Relaxed structures from a DFT study of interstitial H near the interface of HfO2/SiO2 on Si0.75Ge0.25(001) strained to Si

They can include metastable forms and reference structures, such as a clean host or a free molecule. Learned potentials proposed many of the starting structures, and made any amorphous part.

A periodic cell (Ge22H4Hf33O130Si100), relaxed in r2SCAN:
289
Lattice="10.8885 0 0 0 10.8885 0 1.0626 -0.3853 38.1647" pbc="T T T"
O 2.918 2.757 0.198
O 8.445 8.118 0.154
Si 9.594 9.269 0.198
Si 4.142 3.852 0.267
Si 9.372 3.579 0.437
Si 7.344 6.956 0.417
Si 2.131 7.153 0.362
Si 4.27 9.409 0.402
Si 7.743 1.819 0.451
Si 1.878 1.596 0.659
Si 5.846 2.75 1.561
Si 0.374 8.19 1.555
Si 8.647 0.045 1.659
Ge 8.497 5.371 1.717
Si 3.187 5.529 1.653
Ge 5.762 8.14 1.7
Ge 3.114 -0.007 1.821
Ge 0.203 2.713 1.804
Ge 1.701 4.199 3.016
Si 9.956 6.792 2.988
Ge 7.169 9.608 3.017
Si 4.546 1.412 3.059
Si 7.081 4.07 3.108
Si 1.651 9.495 3.088
Si 9.888 1.269 3.22
Si 4.465 6.784 3.153
Ge 3.086 2.748 4.403
Ge 8.546 8.147 4.386
Si 3.044 8.157 4.444
Si 0.386 -0.043 4.537
Si 5.798 0.026 4.464
Si 8.471 2.697 4.456
Si 5.802 5.439 4.517
Si 0.335 5.488 4.46
Si 1.727 1.372 5.842
Si 7.134 1.36 5.827
Si 4.405 4.106 5.827
Si 9.856 4.084 5.805
Si 1.692 6.816 5.811
Si 7.167 6.813 5.843
Si 4.414 9.536 5.815
Si 9.87 9.505 5.825
Si 3.083 0.027 7.205
Ge 8.494 -0.017 7.199
Si 0.328 2.722 7.192
Ge 5.732 2.7 7.188
Ge 3.036 5.459 7.212
Si 8.523 5.455 7.198
Ge 0.301 8.122 7.211
Si 5.777 8.17 7.199
Si 4.4 1.358 8.624
Si 9.861 1.36 8.575
Si 1.655 4.088 8.586
Ge 7.108 4.111 8.577
Si 4.428 6.81 8.59
Si 9.827 6.782 8.632
Si 7.118 9.518 8.597
Ge 1.678 9.553 8.578
Si 3.044 2.769 9.941
Si 5.787 0.007 9.962
Si 11.144 -0.02 9.956
Ge 8.455 2.681 9.982
Si 0.302 5.425 9.978
Si 5.732 5.448 9.985
Ge 3.059 8.159 9.993
Si 8.458 8.161 9.977
Si 1.649 1.377 11.178
Si 9.789 4.097 11.316
Si 7.076 6.813 11.325
Si 4.461 9.552 11.319
Si 7.086 1.324 11.426
Si 4.397 4.093 11.394
Si 1.645 6.785 11.354
Si 9.784 9.521 11.388
Ge 3.048 0.087 12.553
Ge 11.127 2.633 12.575
Si 3.047 5.507 12.732
Ge 8.415 5.451 12.728
Si 11.172 8.146 12.715
Si 8.407 -0.052 12.825
Si 5.737 2.703 12.798
Ge 5.754 8.171 12.772
Ge 1.622 4.053 13.913
Si 1.715 9.571 13.896
Si 4.36 1.314 14.133
Si 9.824 1.299 14.091
Si 9.81 6.824 14.122
Si 7.048 4.087 14.187
Si 4.293 6.902 14.202
Ge 7.088 9.503 14.375
Si 0.59 0.137 15.309
Si 2.68 2.473 15.261
Si 10.978 5.18 15.279
Si 8.758 2.941 15.354
Si 3.304 8.746 15.396
Si 5.875 5.737 15.462
Si 5.113 10.39 15.45
Si 8.288 7.809 15.644
O 1.622 1.326 15.755
O 9.878 4.06 15.832
O 7.104 6.719 15.911
H 0.863 5.78 16.385
O 3.043 3.288 16.61
O 8.182 2.164 16.67
O 11.205 10.191 16.698
H 5.372 -0.08 16.857
O 5.096 5.395 16.853
O 2.496 8.61 16.851
O 8.917 8.083 17.132
Si 1.28 9.32 17.695
O 6.433 3.525 18
O 10.007 5.886 18.142
Si 7.815 2.693 18.161
Si 2.552 3.361 18.151
O 1.026 3.952 18.262
Si 5.276 4.627 18.259
Si 9.779 7.474 18.376
O 11.223 8.208 18.395
O 9.172 3.454 18.664
O 2.638 1.885 18.771
O 3.79 4.211 18.795
Si 10.454 4.471 18.823
O 1.944 10.244 18.84
O 7.376 1.486 19.114
O 5.907 5.547 19.427
Si 2.006 0.734 19.697
O 8.966 7.708 19.781
O 11.377 1.236 20.026
O 6.569 10.055 20.115
Si 7.444 0.521 20.401
O 10.646 4.734 20.392
O 9.042 0.232 20.575
O 2.85 0.542 21.049
Si 6.274 5.165 20.96
Si 10.305 1.009 21.193
O 7.714 4.505 21.244
Si 9.097 7.968 21.382
Hf 5.88 8.791 21.45
O 5.155 4.141 21.571
O 6.255 6.641 21.649
O 6.985 1.182 21.791
O 3.127 5.733 21.809
O 10.244 8.951 21.752
O 9.925 2.394 22.027
Hf 9.602 4.439 21.982
O 4.027 8.21 22.015
O 9.213 6.559 22.233
O 7.738 8.543 22.174
O 2.725 3.116 22.303
Si 3.761 4.339 22.339
O 1.43 7.684 22.284
O 10.963 0.272 22.477
Si 2.891 7.166 22.507
O 5.287 10.259 22.712
Hf 3.03 1.026 22.961
O 11.165 4.795 23.291
Hf 11.47 9.223 23.276
O 2.473 9.934 23.44
Hf 7.444 6.613 23.467
Hf 6.459 0.839 23.682
O 4.794 1.959 23.717
O 1.465 1.803 23.892
O 3.706 4.567 23.999
O 6.325 4.991 23.964
Hf 10.308 1.525 24.1
O 8.279 1.981 24.142
O 8.724 4.853 24.08
O 3.221 7.179 24.183
O 5.748 7.603 24.169
Hf 1.707 3.814 24.335
Hf 4.322 9.173 24.258
Hf 10.296 6.039 24.849
O 11.341 7.816 24.794
O 8.589 7.46 24.896
O 10.474 10.581 24.861
O 6.072 10.146 25.037
Hf 7.37 3.603 25.148
Hf 4.887 5.915 25.134
O 3.588 0.355 25.176
O 10.857 3.048 25.401
O 1.237 5.47 25.608
O 6.449 1.665 25.696
Hf 4.405 2.207 25.863
O 2.579 3.001 26.059
O 5.45 4.008 26.085
O 3.574 8.771 26.145
Hf 2.034 7.293 26.159
O 6.536 6.276 26.434
O 8.425 9.786 26.643
O 3.631 6.012 26.684
O 9.623 5.986 26.701
Hf 6.653 -0.237 26.912
O 1.277 0.755 26.925
Hf 8.128 7.601 26.887
Hf 10.355 10.397 26.918
O 7.845 3.778 27.041
O 1.138 9.11 26.976
Hf 2.853 10.475 26.998
O 9.751 1.429 27.194
Hf 0.802 2.704 27.317
O 4.516 0.908 27.501
O 6.327 8.805 27.68
Hf 6.328 4.923 28.011
O 9.833 7.979 28.071
O 1.804 6.906 28.217
O 10.248 3.909 28.292
O 7.085 1.13 28.358
Hf 8.708 2.517 28.498
O 2.086 3.829 28.465
O 4.714 3.664 28.603
O 7.855 6.214 28.613
Hf 3.214 5.491 28.743
Hf 9.793 5.875 28.813
O 2.636 9.706 28.936
O 5.093 6.371 29.009
O 10.475 10.323 29.009
Hf 11.589 8.52 29.075
Hf 5.403 1.896 29.344
O 0.859 1.829 29.404
O 7.083 3.447 29.523
Hf 5.639 8.317 29.523
O 5.234 10.424 29.797
O 3.568 1.476 30.118
O 10.898 6.971 30.201
Hf 2.208 3.013 30.345
O 9.163 1.928 30.383
O 7.293 8.267 30.451
O 9.222 4.783 30.628
O 2.749 5.061 30.616
Hf 3.427 10.295 30.622
Hf 10.77 0.54 30.662
O 4.197 8.379 30.988
O 0.915 9.361 30.977
O 5.623 2.595 31.416
Hf 7.701 3.255 31.522
O 11.562 3.688 31.485
Si 10.265 4.58 31.818
O 1.714 0.896 31.869
Si 7.628 8.464 32.019
Hf 11.078 7.892 32.233
O 9.762 0.07 32.306
O 6.971 4.945 32.27
O 9.103 7.96 32.296
O 3.213 3.334 32.363
O 7.32 9.995 32.421
O 2.148 7.01 32.546
O 10.893 5.82 32.634
O 7.658 1.69 32.749
Si 4.614 2.611 32.695
O 6.483 7.628 32.845
O 3.064 9.79 32.784
O 9.366 3.717 32.911
Hf 1.996 4.926 32.925
Si 8.319 0.248 32.99
O 4.135 1.084 33.015
Hf 3.847 7.793 33.031
Si 2.642 0.422 33.103
O 4.725 5.992 33.175
Si 6.338 6.024 33.255
O 5.26 3.239 34.064
O 11.146 8.73 34.058
O 11.631 3.72 34.152
Si 10.079 3.636 34.445
O 8.398 0.019 34.615
O 2.103 0.646 34.645
O 2.698 5.281 34.697
O 7.081 5.953 34.706
O 3.357 7.804 34.999
O 9.626 2.264 35.165
O 9.405 4.834 35.296
O 9.258 7.461 35.422
Si 10.763 8.116 35.487
Si 8.428 1.278 35.605
O 7.006 2.054 35.617
Si 5.571 2.712 35.558
Si 8.427 6.081 35.599
Si 2.505 6.564 35.634
O 4.414 1.518 35.793
O 11.812 6.923 35.806
Si 2.963 0.972 35.916
O 5.443 3.737 36.806
O 10.903 9.177 36.761
O 8.629 0.774 37.12
O 2.893 6.034 37.125
O 7.914 5.984 37.147
O 2.359 0.641 37.315
H 10.945 3.561 37.256
H 5.956 9.684 37.386
O 4.17 7.999 38.06

A periodic cell (Ge44H9Hf66O260Si200, charge +1), relaxed in HSE06:
579
Lattice="10.8885 10.8885 0 -10.8885 10.8885 0 1.0626 -0.3853 38.1647" pbc="T T T"
O -2.571 8.124 0.138
O -8.044 13.641 0.09
O 2.86 13.634 0.074
O -2.562 19.007 0.14
Si -1.414 9.263 0.212
Si -6.848 14.744 0.237
Si -1.409 20.147 0.223
Si 1.594 1.743 0.339
Si 1.997 7.061 0.3
Si -6.82 9.388 0.302
Si 4.074 9.381 0.292
Si 4.053 14.738 0.254
Si -3.684 6.98 0.412
Si 1.62 12.616 0.36
Si -3.679 17.865 0.42
Si 2.001 17.954 0.356
Si -1.756 3.561 0.503
Si -3.401 12.68 0.513
Si 7.493 12.682 0.507
Si -1.756 14.443 0.51
Si 0.247 8.139 1.512
Si 0.242 19.03 1.54
Si 3.058 5.5 1.645
Ge -5.298 8.18 1.646
Ge 5.591 8.177 1.645
Ge -8.064 10.944 1.559
Si -2.383 10.927 1.647
Ge 2.841 10.93 1.571
Si 8.506 10.929 1.647
Si -5.219 13.662 1.628
Si 5.681 13.656 1.639
Ge -2.585 5.384 1.744
Si 3.067 16.376 1.667
Ge 0.063 2.755 1.772
Ge 0.069 13.636 1.77
Ge -2.583 16.268 1.751
Si -6.595 12.258 2.948
Ge 1.549 4.211 3.007
Si -1.075 6.783 2.962
Si -9.368 9.529 2.992
Si 1.515 9.518 2.985
Ge -3.874 9.61 2.988
Ge 7.015 9.608 2.986
Si 4.299 12.255 2.956
Ge 1.547 15.09 3.018
Si -1.079 17.665 2.977
Si -3.974 4.096 3.15
Si -6.551 6.802 3.122
Si 4.331 6.796 3.113
Si -3.979 14.978 3.148
Si -1.124 1.288 3.177
Si -1.123 12.172 3.177
Si -2.543 2.711 4.431
Si 0.193 5.505 4.445
Ge -2.482 8.149 4.352
Si -7.978 8.198 4.38
Si 2.91 8.195 4.376
Si -5.281 10.929 4.386
Si 5.613 10.926 4.391
Ge -7.959 13.62 4.362
Si -2.544 13.598 4.428
Ge 2.933 13.614 4.37
Ge -2.486 19.039 4.358
Si -5.241 5.471 4.528
Si 5.644 5.471 4.523
Si -10.635 10.845 4.483
Si 0.256 10.84 4.479
Si 0.194 16.39 4.454
Si 1.586 1.367 5.81
Si -1.159 4.093 5.784
Si 4.254 4.101 5.787
Si -3.847 6.828 5.831
Si 7.037 6.826 5.83
Si 1.563 6.851 5.756
Si -6.606 9.547 5.776
Si -1.148 9.513 5.776
Si 4.28 9.544 5.774
Si 1.585 12.25 5.812
Si -3.914 12.255 5.755
Si 6.976 12.256 5.758
Si -1.162 14.977 5.787
Si 4.257 14.99 5.791
Si 1.565 17.74 5.76
Si -1.148 20.403 5.778
Ge -2.535 10.887 7.136
Ge 8.355 10.888 7.139
Ge -5.278 13.605 7.148
Si 0.207 2.732 7.164
Si -2.483 5.468 7.178
Ge 2.901 5.477 7.162
Ge 0.181 8.146 7.175
Si -5.233 8.194 7.169
Si 5.654 8.193 7.17
Si -7.927 10.928 7.172
Si 2.962 10.926 7.173
Si 0.206 13.618 7.164
Ge 5.612 13.605 7.151
Si -2.485 16.356 7.178
Ge 2.902 16.366 7.165
Ge 0.181 19.035 7.177
Si -1.153 1.367 8.523
Ge -3.894 4.119 8.548
Si 1.538 4.104 8.55
Si -6.572 6.816 8.541
Si 4.315 6.814 8.54
Ge -9.323 9.568 8.549
Ge 1.565 9.566 8.549
Si -1.155 12.253 8.523
Ge -3.896 15.006 8.547
Si 1.538 14.991 8.55
Si -1.167 6.796 8.6
Si -3.883 9.535 8.562
Si 7.005 9.534 8.562
Si -6.598 12.257 8.587
Si 4.29 12.256 8.588
Si -1.168 17.684 8.599
Si 2.943 2.792 9.899
Si -5.264 5.469 9.947
Si 5.624 5.469 9.947
Si -2.531 8.183 9.941
Si 8.357 8.182 9.941
Si -5.201 10.914 9.935
Si 0.141 10.891 9.912
Si 5.688 10.914 9.935
Si 11.03 10.892 9.912
Si 2.943 13.68 9.9
Si 0.205 5.445 9.951
Ge -7.925 8.171 9.955
Ge 2.963 8.17 9.955
Ge -2.531 13.582 9.95
Ge 8.358 13.583 9.951
Si 0.204 16.333 9.951
Si 1.549 1.394 11.126
Si 1.548 12.282 11.126
Si -1.188 4.111 11.282
Si -3.909 6.831 11.278
Si 1.559 6.804 11.327
Si 6.979 6.831 11.278
Si -1.199 9.543 11.349
Si 9.69 9.543 11.348
Si -6.515 9.555 11.284
Si 4.373 9.555 11.285
Si -1.189 14.999 11.281
Si 1.559 17.693 11.326
Si 4.302 4.112 11.354
Si -3.891 12.228 11.397
Si 6.998 12.228 11.397
Si 4.302 15 11.354
Ge 0.168 2.655 12.542
Ge -7.935 10.99 12.5
Ge 2.954 10.99 12.5
Ge 0.167 13.543 12.542
Ge -2.563 5.475 12.682
Si 2.974 5.534 12.704
Ge -5.204 8.188 12.748
Si 0.201 8.178 12.677
Ge 5.684 8.188 12.748
Ge -2.563 16.364 12.682
Si 2.973 16.422 12.703
Si 0.201 19.067 12.676
Si -2.555 10.861 12.799
Si 8.333 10.861 12.799
Si -5.233 13.619 12.758
Si 5.655 13.619 12.758
Ge 1.56 4.073 13.88
Si -9.249 9.59 13.866
Si 1.639 9.59 13.866
Ge 1.56 14.962 13.879
Si -1.155 6.847 14.066
Si -6.607 12.218 14.065
Si -1.123 12.202 14.059
Si 4.281 12.218 14.065
Si 9.766 12.202 14.059
Si -3.911 14.992 14.147
Si 6.978 14.992 14.147
Si -1.155 17.736 14.066
Si -6.656 6.913 14.182
Si 4.233 6.913 14.183
Ge -3.857 9.519 14.347
Ge 7.032 9.519 14.347
Si 2.633 2.497 15.225
Si 0.014 5.207 15.218
Si 2.633 13.386 15.224
Si 0.014 16.096 15.218
Si 0.545 0.173 15.29
Si -2.187 2.966 15.307
Si -7.636 8.771 15.341
Si 3.254 8.771 15.34
Si 0.546 11.062 15.29
Si -2.188 13.855 15.306
Si -5.047 5.756 15.442
Si 5.841 5.756 15.444
Si -5.839 10.42 15.385
Si 5.05 10.42 15.384
Si -2.64 7.825 15.626
Si 8.249 7.825 15.626
O 1.56 1.375 15.73
O 1.559 12.264 15.729
O -1.086 4.099 15.78
O -1.086 14.988 15.779
O -3.826 6.743 15.887
O 7.063 6.743 15.887
H 0.773 5.815 16.33
H 0.773 16.704 16.33
O 3.059 3.292 16.573
O -2.732 13.092 16.646
O 8.159 13.089 16.646
O 3.058 14.181 16.572
O 0.304 10.243 16.695
O 0.303 21.131 16.695
O 2.477 8.65 16.814
H -5.599 10.847 16.793
H 5.289 10.847 16.793
O 2.475 19.538 16.814
O 5.128 5.389 16.863
O 5.126 16.278 16.861
O -1.989 8.066 17.12
O -1.991 18.954 17.121
Si 1.279 9.361 17.665
Si 1.277 20.25 17.666
Si 2.587 3.379 18.113
Si -3.03 13.601 18.148
Si 7.858 13.6 18.148
Si 2.587 14.268 18.112
O -4.422 14.421 18.072
O 6.466 14.421 18.066
O 1.067 3.979 18.228
O -0.847 5.912 18.166
O 1.068 14.868 18.23
O -0.846 16.801 18.167
Si 5.311 4.641 18.271
Si 5.311 15.529 18.268
Si -1.095 7.499 18.354
O 0.335 8.251 18.366
Si -1.096 18.388 18.356
O 0.332 19.142 18.369
O -1.668 3.472 18.633
O -1.666 14.36 18.633
O -8.221 12.794 18.744
O 2.668 12.794 18.742
O 3.821 4.215 18.781
Si -0.388 4.485 18.797
O -8.928 10.263 18.824
O 1.961 10.263 18.824
O 3.822 15.104 18.78
Si -0.388 15.374 18.798
O -3.409 12.376 19.107
O 7.475 12.378 19.109
O -4.948 5.565 19.443
O 5.938 5.567 19.446
Si -8.835 11.641 19.668
Si 2.055 11.641 19.667
O -1.864 7.745 19.79
O -1.869 18.631 19.791
O 0.549 1.255 20.04
O 0.55 12.144 20.039
O -4.227 10.072 20.128
O 6.658 10.073 20.129
O -0.176 4.709 20.372
Si -3.361 11.431 20.4
Si 7.525 11.432 20.401
O -0.177 15.599 20.374
O -1.772 11.134 20.619
O 9.114 11.134 20.617
Si -4.519 5.182 20.956
O -7.976 11.463 21.02
O 2.914 11.464 21.019
Si -4.519 16.071 20.959
Si -0.507 1.021 21.21
Si -0.504 11.91 21.211
O -3.078 15.421 21.25
O -3.078 4.535 21.252
Si -1.695 7.981 21.384
Hf -4.898 8.789 21.442
Hf 5.99 8.789 21.444
Si -1.699 18.867 21.386
O -5.623 15.047 21.594
O 5.264 15.047 21.59
O -4.53 6.652 21.661
O 6.36 6.652 21.665
O 3.237 5.761 21.832
O -0.544 8.945 21.788
O -3.833 12.099 21.785
O 7.054 12.099 21.787
O 3.236 16.65 21.828
O -0.546 19.831 21.785
Hf -1.184 4.456 21.977
Hf -1.186 15.345 21.978
O -0.865 2.404 22.057
O -6.741 8.229 22.052
O 4.149 8.228 22.057
O -0.862 13.293 22.057
O -1.574 6.568 22.231
O -3.049 8.544 22.194
O 7.838 8.546 22.197
O -1.578 17.455 22.235
O 2.839 3.15 22.33
O 1.551 7.709 22.312
O 2.835 14.038 22.327
Si 3.873 15.257 22.346
O 1.55 18.598 22.309
Si 3.875 4.37 22.352
O 0.156 0.277 22.491
Si 3.009 7.189 22.535
O 0.163 11.168 22.491
Si 3.007 18.078 22.53
O -5.474 10.249 22.729
O 5.416 10.247 22.733
Hf -7.767 11.926 22.923
Hf 3.119 11.925 22.923
O 0.377 4.801 23.308
Hf 0.695 9.237 23.291
O 0.377 15.691 23.309
Hf 0.693 20.126 23.287
O -8.298 9.961 23.443
O 2.592 9.962 23.447
Hf -3.32 6.624 23.473
Hf -3.325 17.513 23.481
Hf -4.319 11.732 23.672
Hf 6.567 11.733 23.673
O -6.01 12.816 23.729
O 4.875 12.815 23.727
O 1.576 1.821 23.881
O 1.579 12.711 23.888
O 3.831 4.597 24.009
O -4.429 4.999 23.985
O 3.831 15.485 24.004
O -4.43 15.889 23.991
Hf -0.46 1.544 24.101
O -2.046 4.859 24.106
Hf -0.46 12.432 24.1
O -2.045 15.746 24.109
O 3.337 7.206 24.209
O -5.017 7.597 24.206
O 5.871 7.597 24.215
O -2.492 12.866 24.161
O 8.395 12.867 24.162
O 3.337 18.095 24.204
Hf 1.834 3.83 24.332
Hf -6.45 9.188 24.276
Hf 4.44 9.186 24.28
Hf 1.834 14.721 24.33
O 0.562 7.828 24.822
O 0.561 18.716 24.818
Hf -0.475 6.031 24.881
O -2.176 7.434 24.936
O -0.257 10.614 24.892
O 10.633 10.614 24.893
Hf -0.478 16.916 24.884
O -2.174 18.317 24.944
O -4.679 10.15 25.047
O 6.213 10.15 25.051
Hf 5.036 16.801 25.138
Hf 5.03 5.911 25.152
O -7.186 11.216 25.234
O 3.704 11.219 25.239
Hf -3.398 14.489 25.174
Hf 7.491 14.49 25.172
O 0.105 3.06 25.417
O 0.103 13.954 25.416
O 1.362 5.481 25.614
O 1.363 16.372 25.613
O -4.325 12.559 25.683
O 6.559 12.562 25.682
Hf -6.363 13.072 25.86
Hf 4.524 13.072 25.859
O 2.703 3.004 26.05
O 2.701 13.903 26.059
O -5.313 14.89 26.099
O 5.575 14.893 26.097
Hf 2.145 7.313 26.167
O -7.191 8.768 26.181
O 3.698 8.771 26.184
Hf 2.14 18.209 26.154
O -4.205 6.267 26.492
O 6.689 6.262 26.495
O 3.742 6.021 26.671
O -2.287 9.762 26.675
O 8.609 9.755 26.683
O 3.74 16.905 26.655
O -1.117 5.993 26.76
O -1.107 16.879 26.768
Hf -2.597 7.575 26.931
Hf 8.295 7.566 26.941
Hf -0.368 10.423 26.943
Hf 10.524 10.428 26.943
Hf -4.068 10.645 26.902
Hf 6.827 10.633 26.906
O 1.452 0.769 27.024
O 1.271 9.119 27.032
O 1.449 11.66 27.022
O 1.271 20.003 27.033
O -2.913 3.747 27.071
Hf -7.872 10.466 27.065
Hf 3.013 10.466 27.067
O -2.911 14.632 27.072
O -0.966 1.452 27.205
O -0.962 12.342 27.203
Hf 0.929 2.708 27.311
Hf 0.922 13.596 27.302
O -6.204 11.783 27.509
O 4.677 11.797 27.516
O -4.395 8.826 27.719
O 6.501 8.816 27.721
Hf -4.383 4.912 28.051
Hf -4.388 15.797 28.056
O 1.925 6.894 28.226
O -0.924 7.927 28.175
O 1.933 17.777 28.218
O -0.919 18.804 28.197
O -3.639 12.019 28.345
O 7.252 12.02 28.338
O -0.512 3.909 28.36
O -0.51 14.792 28.37
O 2.232 3.778 28.478
Hf -2.027 13.377 28.537
Hf 8.865 13.382 28.536
O 2.221 14.667 28.497
O -5.99 14.562 28.637
O 4.891 14.57 28.635
Hf 3.376 16.347 28.598
Hf 3.365 5.465 28.651
O -2.876 6.165 28.705
O -2.868 17.046 28.709
Hf -0.942 5.854 28.897
Hf -0.936 16.738 28.908
O -5.695 6.396 28.996
O 5.208 6.387 29.005
O -8.122 9.7 29.034
O 2.758 9.704 29.032
O -0.283 10.319 29.029
O 10.617 10.318 29.03
Hf 0.819 8.503 29.133
Hf 0.827 19.389 29.132
Hf -5.306 12.765 29.359
Hf 5.589 12.762 29.351
O 0.908 1.863 29.526
Hf -5.138 8.335 29.536
Hf 5.766 8.319 29.546
O 0.919 12.731 29.53
O -3.596 14.347 29.571
O 7.282 14.339 29.567
O -5.503 10.472 29.816
O 5.396 10.468 29.804
O -7.172 12.389 30.056
O 3.731 12.378 30.073
O 0.156 6.932 30.271
Hf 2.348 13.816 30.347
O 0.187 17.811 30.285
Hf 2.345 2.969 30.359
O -1.625 12.755 30.429
O 9.253 12.75 30.427
O 2.875 5.102 30.534
O -3.537 8.209 30.535
O 7.374 8.2 30.535
O 2.901 16.024 30.528
Hf 3.605 10.34 30.675
Hf -7.3 10.369 30.68
Hf -0.013 11.352 30.746
Hf 10.878 11.37 30.738
O -1.362 4.634 30.916
O -1.344 15.54 30.941
O 0.891 9.349 31.046
O 0.898 20.236 31.047
O -6.49 8.471 31.065
O 4.407 8.463 31.051
O -5.042 13.375 31.404
O 5.841 13.383 31.407
Hf -2.968 14.121 31.552
Hf 7.922 14.117 31.554
O 1.941 0.828 31.761
O 1.051 3.674 31.825
O 1.938 11.735 31.776
O 1.081 14.594 31.799
Si -0.319 4.481 32.128
Si -3.195 8.403 32.097
Si 7.704 8.392 32.1
Si -0.294 15.38 32.143
O 3.501 3.383 32.216
O -3.84 4.912 32.239
O 3.506 14.289 32.236
O -3.819 15.799 32.249
Hf 0.253 7.852 32.301
Hf 0.255 18.758 32.298
O 2.384 7.208 32.422
O -1.742 7.834 32.359
O -1.03 10.962 32.435
O 9.866 10.976 32.436
O -1.724 18.714 32.358
O -3.448 9.944 32.488
O 7.461 9.936 32.481
Hf 2.54 16.116 32.471
O 2.405 18.119 32.461
Hf 2.501 5.179 32.616
Si -6.067 13.486 32.672
Si 4.828 13.492 32.678
O 0.337 5.8 32.772
O -3.074 12.591 32.793
O 7.797 12.582 32.788
O 0.404 16.687 32.794
O -4.416 7.584 32.91
O 6.504 7.576 32.919
O -7.669 9.837 32.874
O 3.232 9.842 32.853
O -6.645 12.007 33.04
O 4.726 5.943 33.104
Hf 4.047 7.937 33.124
Hf -6.791 7.981 33.099
Si -2.494 11.126 33.089
Si 8.398 11.125 33.084
O 4.245 12.029 33.08
O 4.704 16.832 33.098
O -1.131 3.57 33.234
Si -4.525 5.928 33.248
Si -8.15 11.361 33.154
Si 2.75 11.356 33.15
Si 6.373 5.927 33.255
O -1.081 14.458 33.251
O -5.471 14.196 34.011
O 5.41 14.212 34.027
O 0.28 8.705 34.091
O 0.271 19.62 34.088
O 1.909 0.778 34.464
O 1.947 11.654 34.484
O 2.432 5.193 34.575
O -3.724 5.843 34.662
O -2.642 10.944 34.71
O 8.238 10.945 34.708
O 2.521 16.051 34.666
O -3.705 16.717 34.667
Si -0.925 3.416 34.895
Si -0.911 14.305 34.91
O 3.406 7.601 34.975
O 3.447 18.503 34.982
H 2.874 15.255 35.107
O 0.6 2.866 35.238
O 0.628 13.763 35.255
O -1.284 4.892 35.429
O -1.641 7.449 35.402
O -2.092 13.366 35.431
O 8.765 13.376 35.42
O -1.261 15.783 35.443
O -1.632 18.333 35.406
O 3.472 2.526 35.489
Si -0.145 8.123 35.526
O 3.419 13.558 35.486
Si -5.792 13.672 35.539
Si -0.153 19.027 35.514
Si 1.942 1.946 35.599
Si -2.419 6.05 35.626
Si 2.43 6.439 35.599
Si 1.937 12.807 35.617
Si 5.108 13.68 35.551
Si -2.412 16.931 35.633
Si -3.097 12.113 35.726
Si 7.784 12.114 35.722
O -4.703 12.448 35.661
O 6.161 12.438 35.668
Si 2.467 17.427 35.663
O 0.935 17.852 35.802
O 0.923 6.965 35.871
O -0.084 9.19 36.778
O -5.457 14.657 36.794
O 5.43 14.668 36.801
O -0.057 20.058 36.786
O 1.86 1.244 37.052
O 2.833 5.87 37.068
O -3.038 5.982 37.121
O 1.906 12.098 37.057
O 2.823 16.779 37.095
O -3.025 16.865 37.128
H -5.12 9.565 37.247
H 5.782 9.576 37.25
O -2.788 11.655 37.23
O 8.088 11.66 37.228
H -0.213 3.611 37.344
H -0.212 14.496 37.352
O -6.874 7.9 37.997
O 4.021 7.905 37.981
